Relaxed structures: amorphous Zn75Ga25 oxide

A learned potential made each cell by melting and quenching, and DFT then relaxed it at 0 K.

A cell of the glass, with its volume free (Ga12O54Zn36), relaxed in r2SCAN+rVV10:
102
Lattice="10.8471 0 0 0 10.8471 0 0 0 10.8471" pbc="T T T"
Zn 1.806 9.279 0.337
O 3.189 10.613 0.316
O 8.554 6.348 0.422
Zn 9.61 10.492 0.755
O 4.34 2.419 0.872
O 1.351 2.1 1.061
O 0.448 5.949 1.068
O 0.07 9.01 1.149
O 7.34 2.833 1.242
Zn 4.479 7.975 1.202
Zn 9.14 8.043 1.161
Zn 1.819 4.529 1.332
Ga 3.057 1.229 1.417
O 6.337 7.943 1.485
Zn 9.518 5.205 1.647
O 4.961 5.187 1.912
O 2.839 8.374 1.932
Zn 5.708 3.276 2.037
Zn 1.024 7.519 2.118
O 9.787 0.778 2.363
Zn 6.576 6.183 2.438
Zn 8.374 2.171 2.636
Ga 0.366 2.261 2.64
O 9.994 3.644 2.693
O 8.788 8.78 3.041
O 1.983 4.128 3.15
Zn 6.811 9.077 3.102
O 3.055 0.712 3.186
O 8.282 5.579 3.153
Zn 3.64 9.596 3.195
O 5.428 10.255 3.444
Zn 3.853 4.521 3.519
Ga 9.677 10.317 3.724
O 5.112 2.986 3.913
O 1.231 7.127 3.926
O 6.563 7.354 4.09
Zn 4.962 1.085 4.174
O 0.499 1.79 4.338
O 7.957 2.875 4.396
Ga 9.099 4.316 4.407
Zn 1.044 5.329 4.438
Zn 8.592 7.181 4.424
O 0.367 9.863 4.585
Zn 1.805 0.399 4.718
O 8.456 0.167 4.912
O 3.935 5.891 4.919
O 10.01 5.761 5.111
O 2.976 9.365 5.095
Ga 1.353 8.419 5.155
Ga 5.556 6.648 5.41
Zn 6.164 3.481 5.589
Zn 0.937 2.912 5.811
Ga 8.641 1.786 5.957
O 4.833 0.447 6.236
O 9.847 3.253 6.197
O 1.573 4.655 6.229
O 6.54 5.339 6.284
O 8.775 7.947 6.283
Ga 4.279 9.536 6.408
O 1.94 1.27 6.501
Ga 3.32 5.077 6.492
Zn 8.817 9.856 6.478
O 5.372 8.085 6.568
O 4.409 3.615 6.743
O 7.076 2.262 6.801
Zn 10.244 6.688 6.839
Zn 3.69 1.902 6.939
O 0.936 7.911 6.857
O 9.496 0.617 7.354
Zn 7.136 7.979 7.424
Zn 6.316 0.737 7.586
Zn 0.457 0.979 7.682
O 7.258 9.893 7.828
Zn 10.035 3.816 8.04
O 3.86 6.052 7.951
Zn 5.833 5.065 8.072
O 3.471 9.355 8.115
Zn 1.164 9.048 8.3
O 10.314 5.91 8.654
O 0.684 2.757 8.775
O 7.167 6.695 8.866
Ga 3.592 7.604 8.861
O 3.615 1.911 8.979
O 1.076 10.703 9.239
Zn 8.285 10.697 9.234
Zn 3.103 0.068 9.266
Zn 2.405 3.409 9.257
O 8.591 3.949 9.293
O 6.481 1.248 9.541
Ga 8.616 5.75 9.524
O 5.499 4.159 9.718
O 1.906 7.844 9.727
Ga 5.13 2.378 10.018
Zn 0.915 6.18 9.991
O 9.345 1.092 10.344
Zn 0.339 1.549 10.28
Zn 7.916 2.495 10.294
O 4.765 7.313 10.254
O 2.517 4.885 10.426
Zn 6.855 7.9 10.441
O 8.319 9.265 10.638
Zn 4.481 5.361 10.816

A cell of the glass, with its volume free (Ga12O54Zn36), relaxed in r2SCAN+rVV10:
102
Lattice="10.7981 0 0 0 10.7981 0 0 0 10.7981" pbc="T T T"
O 9.482 1.615 0.005
O 2.949 6.067 0.148
Zn 6.965 3.816 0.311
Zn 5.996 7.068 0.326
Zn 2.949 1.127 0.379
Ga 9.038 6.301 0.39
O 9.543 9.58 0.367
O 8.875 4.487 0.541
Zn 5.504 9.811 0.506
O 1.129 0.415 0.797
Zn 4.004 4.585 0.814
O 5.856 5.281 0.892
Ga 1.363 6.451 0.913
O 3.065 2.806 1.341
O 3.869 10.49 1.298
O 6.834 0.228 1.487
Zn 1.151 3.386 1.538
Zn 2.086 9.719 1.58
Zn 10.194 0.915 1.798
O 8.88 7.367 1.892
O 1.364 8.007 1.929
O 6.09 8.376 1.893
Zn 10.375 8.726 1.998
O 7.052 3.216 2.207
O 0.879 5.21 2.241
Zn 7.82 9.491 2.238
O 10.459 2.666 2.639
Zn 8.884 3.769 2.557
Zn 6.642 1.476 2.933
O 4.259 4.442 2.939
Zn 6.251 4.911 2.915
O 9.545 10.272 2.939
Ga 3.638 2.718 3.113
Zn 4.018 10.649 3.279
O 2.096 10.184 3.542
Ga 8.617 6.886 3.641
Ga 5.72 8.066 3.686
O 4.836 1.51 3.754
O 8.178 5.13 3.898
Ga 0.756 5.7 4.016
O 10.382 7.143 4.149
O 5.457 6.334 4.165
O 7.536 8.327 4.159
Zn 2.374 8.376 4.193
O 2.273 2.92 4.283
Zn 0.379 2.661 4.451
Ga 3.898 5.375 4.5
O 4.472 9.162 4.504
O 7.599 1.277 4.578
O 2.401 6.455 4.556
Zn 9.117 0.176 4.711
O 0.171 4.454 5.269
Zn 1.463 10.753 5.277
O 10.714 1.131 5.574
Zn 6.584 2.24 5.804
O 4.301 4.287 5.932
Zn 10.446 7.892 5.936
O 1.36 8.789 5.932
O 9.202 9.448 5.993
Zn 3.115 2.728 6.065
Zn 8.402 5.266 6.104
Zn 7.5 8.381 6.189
Zn 4.52 10.411 6.23
O 2.934 0.791 6.255
O 7.163 3.846 6.709
O 7.146 6.611 6.659
Zn 5.664 5.443 6.757
O 9.956 6.255 6.972
Zn 2.524 7.681 7.033
Ga 0.445 4.825 7.128
O 6.067 9.359 7.085
O 5.509 1.368 7.195
Zn 0.015 2.028 7.34
O 1.665 3.29 7.433
Ga 9.766 10.316 7.518
O 4.324 6.75 7.64
O 8.61 0.956 7.716
O 3.429 9.304 7.782
Zn 6.836 0.154 7.958
O 1.566 6.182 7.984
Zn 2.467 0.126 8.083
Zn 8.067 2.877 8.117
O 9.928 3.621 8.104
O 0.494 0.32 8.316
Ga 4.986 8.388 8.29
O 9.659 8.777 8.55
Zn 5.04 2.471 8.734
Zn 10.645 7.081 8.658
Zn 3.29 5.893 9.057
Ga 2.343 3.159 9.185
O 3.208 1.474 9.292
O 3.987 4.033 9.356
O 6.82 2.564 9.658
O 7.086 10.183 9.726
Ga 8.387 8.877 9.915
Zn 9.986 3.378 10.118
O 7.785 7.154 10.141
O 5.031 8.334 10.085
Zn 10.653 0.1 10.166
O 1.066 3.561 10.399
O 10.735 6.615 10.518
Zn 7.667 1.019 10.713

A cell of the glass, with its volume free (Ga12O54Zn36), relaxed in r2SCAN+rVV10:
102
Lattice="10.8137 0 0 0 10.8137 0 0 0 10.8137" pbc="T T T"
O 4.907 2.773 0.123
Zn 6.272 4.185 0.061
O 3.901 6.818 0.134
Ga 8.147 1.412 0.295
O 2.468 4.472 0.288
O 2.255 1.45 0.56
Zn 5.708 7.379 0.663
O 8.086 10.414 0.84
Ga 0.46 1.451 0.939
Ga 2.287 7.422 0.951
O 2.323 9.264 1.266
O 10.553 3.105 1.41
Zn 4.025 5.217 1.513
O 6.121 5.559 1.518
O 0.794 6.278 1.542
O 9.549 8.221 1.527
Zn 1.193 4.323 1.696
O 5.118 0.59 1.844
Zn 3.893 2.088 1.862
Zn 4.075 9.817 1.894
O 7.821 2.022 2.048
Ga 9.344 9.965 2.087
O 0.059 0.18 2.201
O 5.367 8.405 2.329
Zn 9.877 6.594 2.453
O 3.145 6.703 2.608
O 3.808 3.756 2.76
Zn 9.187 3.041 2.881
O 8.878 5.003 2.862
Zn 6.703 0.885 3.039
Ga 7.083 5.422 3.104
Zn 6.911 8.852 3.24
Zn 1.656 6.126 3.526
Zn 1.493 10.486 3.451
O 8.231 10.132 3.564
O 1.177 4.201 3.724
O 2.709 1.439 3.79
Zn 4.039 7.864 3.807
O 7.341 7.115 3.93
O 3.26 9.651 3.911
Ga 2.743 3.284 4.189
O 0.028 6.722 4.278
O 6.339 4.456 4.487
O 5.821 0.359 4.632
Ga 3.981 0.352 4.716
O 9.296 2.83 4.843
Zn 10.31 4.671 4.815
O 0.208 9.839 4.784
Zn 9.116 10.189 5.275
Zn 4.896 5.244 5.432
Ga 0.092 8.144 5.4
O 3.718 6.836 5.471
Ga 7.857 6.893 5.691
Zn 7.517 3.667 5.822
O 3.465 3.912 5.77
O 8.773 5.337 5.97
O 9.075 8.283 6.069
Zn 6.476 0.47 6.514
O 3.705 0.718 6.464
Ga 9.626 1.967 6.467
O 0.513 4.723 6.548
O 8.494 0.511 6.63
Zn 2.112 6.021 6.566
Zn 4.908 8.008 6.55
O 6.337 6.657 6.713
O 6.224 2.47 6.948
Zn 4.298 2.578 6.998
O 0.874 7.673 7.01
O 5.862 9.588 7.255
O 0.337 1.505 7.368
Zn 2.173 0.719 7.538
O 8.802 3.266 7.563
Ga 9.739 4.93 7.659
Zn 1.475 3.562 7.791
Zn 9.812 7.96 7.901
O 2.624 5.343 8.277
O 3.892 7.946 8.275
O 2.887 2.418 8.371
Zn 2.021 8.401 8.45
Zn 7.255 2.537 8.586
O 8.992 6.377 8.603
Zn 7.057 6.5 8.624
Zn 10.495 0.227 8.788
Ga 5.137 9.191 8.912
O 1.538 10.255 8.85
O 0.067 4.345 9.145
Zn 4.168 6.06 9.122
O 9.603 9.321 9.236
O 5.86 5.21 9.291
O 7.08 0.775 9.588
Zn 1.416 5.567 9.823
O 6.506 8.189 9.82
Zn 7.79 9.679 9.873
O 1.242 7.512 10.051
O 4.359 10.292 10.109
Zn 3.136 2.953 10.155
O 9.997 1.331 10.364
O 7.898 3.209 10.362
Zn 9.787 3.494 10.371
Zn 2.466 10.461 10.529
Zn 5.444 0.941 10.678
Zn 10.388 8.181 10.659

A cell of the glass, with its volume free (Ga12O54Zn36), relaxed in r2SCAN+rVV10:
102
Lattice="10.7119 0 0 0 10.7119 0 0 0 10.7119" pbc="T T T"
O 0.236 1.622 0.502
Ga 4.818 1.637 0.534
Zn 1.483 0.068 0.721
O 3.062 1.135 0.796
O 5.791 7.688 0.882
Ga 4.02 6.968 1.012
O 3.249 8.642 1.03
O 4.219 3.409 1.441
O 8.701 3.093 1.531
Zn 7.714 1.337 1.666
O 0.778 6.658 1.675
O 8.677 7.791 1.658
Zn 5.092 9.685 1.661
O 1.424 3.671 1.753
Zn 9.679 9.665 1.841
O 5.839 1.087 1.991
O 6.719 5.195 2.063
Ga 7.056 7.01 2.085
Zn 10.49 2.575 2.211
Zn 2.764 2.339 2.326
Zn 1.753 8.352 2.278
O 0.785 9.988 2.283
Ga 5.034 4.568 2.605
Zn 1.988 5.352 2.598
O 3.882 6.047 2.594
Zn 10.029 6.938 2.947
O 8.54 0.072 3.024
Zn 8.13 4.233 3.02
O 5.053 9.525 3.512
Zn 5.06 1.571 3.645
O 3.08 1.233 3.852
O 9.425 5.393 3.947
O 7.154 7.403 3.9
O 0.044 2.5 4.138
O 5.021 3.6 4.126
O 2.255 8.364 4.194
Zn 8.15 9.201 4.183
Zn 9.009 1.532 4.346
O 7.827 3.032 4.436
O 9.87 8.292 4.362
Zn 3.38 10.022 4.364
O 1.772 5.334 4.504
Zn 5.543 8.127 4.692
Zn 0.106 4.365 4.929
Zn 1.536 1.524 4.999
Zn 8.123 6.165 5.208
Ga 0.703 8.826 5.182
O 5.872 1.384 5.356
Ga 6.324 3.393 5.461
Ga 2.601 6.629 5.523
O 0.666 10.611 5.657
O 4.379 7.218 5.87
O 7.046 9.151 5.916
O 8.631 0.816 6.094
O 6.848 5.094 6.188
Ga 6.885 0.232 6.305
O 3.794 10.394 6.262
Zn 4.203 1.582 6.529
O 1.276 7.602 6.473
O 2.307 2.126 6.712
O 0.194 4.476 6.917
Ga 10.12 0.243 6.96
O 5.181 3.265 7.026
Zn 4.997 5.394 7.016
O 8.79 6.63 7.092
Zn 4.051 8.789 7.068
O 3.023 5.55 7.209
Zn 2.098 3.914 7.379
Zn 0.025 6.42 7.394
Zn 8.191 8.472 7.374
O 9.873 9.323 7.71
O 6.409 0.673 8.016
Zn 9.99 3.365 8.188
Ga 7.731 5.498 8.185
O 10.517 1.467 8.317
Zn 1.899 1.282 8.423
Zn 6.463 2.643 8.388
O 8.111 3.696 8.652
O 5.991 5.833 8.669
Zn 2.724 6.655 8.809
O 4.054 8.153 8.829
O 0.829 7.031 9.132
Zn 0.487 8.937 9.09
O 7.264 8.734 9.154
O 2.421 3.096 9.297
O 1.823 10.344 9.398
Zn 5.782 7.485 9.536
Ga 6.765 10.487 9.571
O 8.632 6.078 9.947
Zn 9.738 0.661 9.986
O 5.435 2.748 9.954
O 10.571 4.22 10.011
Zn 3.497 9.626 9.979
Zn 4.109 4.079 10.159
O 3.457 5.829 10.411
Zn 8.682 7.984 10.369
O 7.918 0.816 10.511
O 5.179 10.452 10.529
Zn 8.606 4.143 10.613
Zn 0.055 6.086 10.625
O 9.946 9.467 10.565
Ga 1.202 3.143 10.662

A cell of the glass, with its volume free (Ga12O54Zn36), relaxed in r2SCAN+rVV10:
102
Lattice="10.8144 0 0 0 10.8144 0 0 0 10.8144" pbc="T T T"
O 5.761 4.923 0.098
O 8.756 3.682 0.265
Zn 5.272 9.471 0.295
O 2.66 4.931 0.439
Ga 0.498 1.346 0.664
Ga 5.355 1.51 0.747
Zn 0.423 9.141 0.887
Zn 9.095 6.844 1.041
O 4.925 7.648 1.144
O 6.937 2.211 1.343
Zn 4.24 4.652 1.484
O 9.345 8.844 1.468
O 4.078 2.622 1.616
O 4.578 10.801 1.558
O 0.428 2.879 1.715
Zn 6.964 4.229 1.674
Zn 2.797 0.687 1.809
Ga 9.678 3.848 1.848
Zn 1.298 5.066 1.771
O 0.977 10.712 1.757
O 10.331 5.595 1.885
O 7.513 6.319 2.119
Ga 6.167 7.556 2.518
O 6.775 9.337 2.481
O 5.403 4.374 2.965
O 8.382 3.738 3.136
Ga 8.52 9.411 3.137
O 2.185 4.446 3.321
Zn 5.435 10.504 3.299
Zn 1.322 2.615 3.513
Ga 4.495 2.701 3.556
O 2.931 1.549 3.669
Zn 8.481 5.694 3.807
O 8.783 0.203 4.02
Zn 7.819 2.114 4.147
O 5.879 1.493 4.21
O 5.45 7.347 4.203
O 8.412 8.042 4.395
O 10.589 2.268 4.532
Zn 5.289 5.35 4.611
O 4.346 9.98 4.816
O 10.016 5.691 4.953
O 4.105 3.751 5.144
Ga 2.49 4.762 5.071
Zn 2.789 0.381 5.217
Ga 10.239 0.592 5.154
O 0.996 10.457 5.157
O 7.085 5.629 5.307
Zn 10.08 3.879 5.465
Ga 6.941 7.482 5.581
Zn 4.041 8.232 5.58
O 8.269 2.975 5.938
O 3.211 6.279 5.851
Zn 9.754 7.309 5.851
Zn 5.438 0.438 5.953
O 1.225 4.021 6.143
Zn 7.201 4.368 6.755
O 5.52 7.612 6.835
Zn 1.225 9.644 6.841
O 3.787 1.092 6.855
O 9.592 0.432 6.966
Zn 3.997 2.996 7.006
O 8.179 7.876 6.983
Zn 1.829 6.929 7.098
O 0.185 7.999 7.112
O 2.89 8.615 7.217
Zn 8.339 9.766 7.427
O 6.486 10.457 7.37
Zn 4.559 6.016 7.496
Zn 8.89 2.199 7.6
O 5.318 4.256 7.563
Ga 1.122 3.996 7.982
Zn 5.376 8.912 8.222
O 10.282 3.352 8.403
O 2.64 3.102 8.5
O 7.636 5.069 8.505
O 1.232 5.768 8.54
O 1.418 10.626 8.529
Zn 7.883 6.972 8.68
Zn 2.957 1.014 8.768
Zn 10.415 0.16 8.884
Zn 6.057 0.765 8.892
O 7.501 2.21 8.982
Zn 10.587 7.763 9.021
O 4.072 6.79 9.23
Zn 2.624 9.105 9.171
O 9.319 9.367 9.158
Zn 6.185 3.799 9.3
O 4.324 9.998 9.445
Zn 9.305 4.654 9.465
O 4.883 2.106 9.828
O 6.638 8.027 9.81
Zn 2.32 6.374 10.019
O 9.396 6.574 9.972
O 1.334 8.126 10.333
Zn 3.083 3.135 10.431
Ga 5.458 6.69 10.45
O 6.85 0.068 10.624
O 9.762 0.981 10.571
O 2.177 1.438 10.721
Ga 8.11 1.865 10.732
Zn 8.149 9.452 10.685
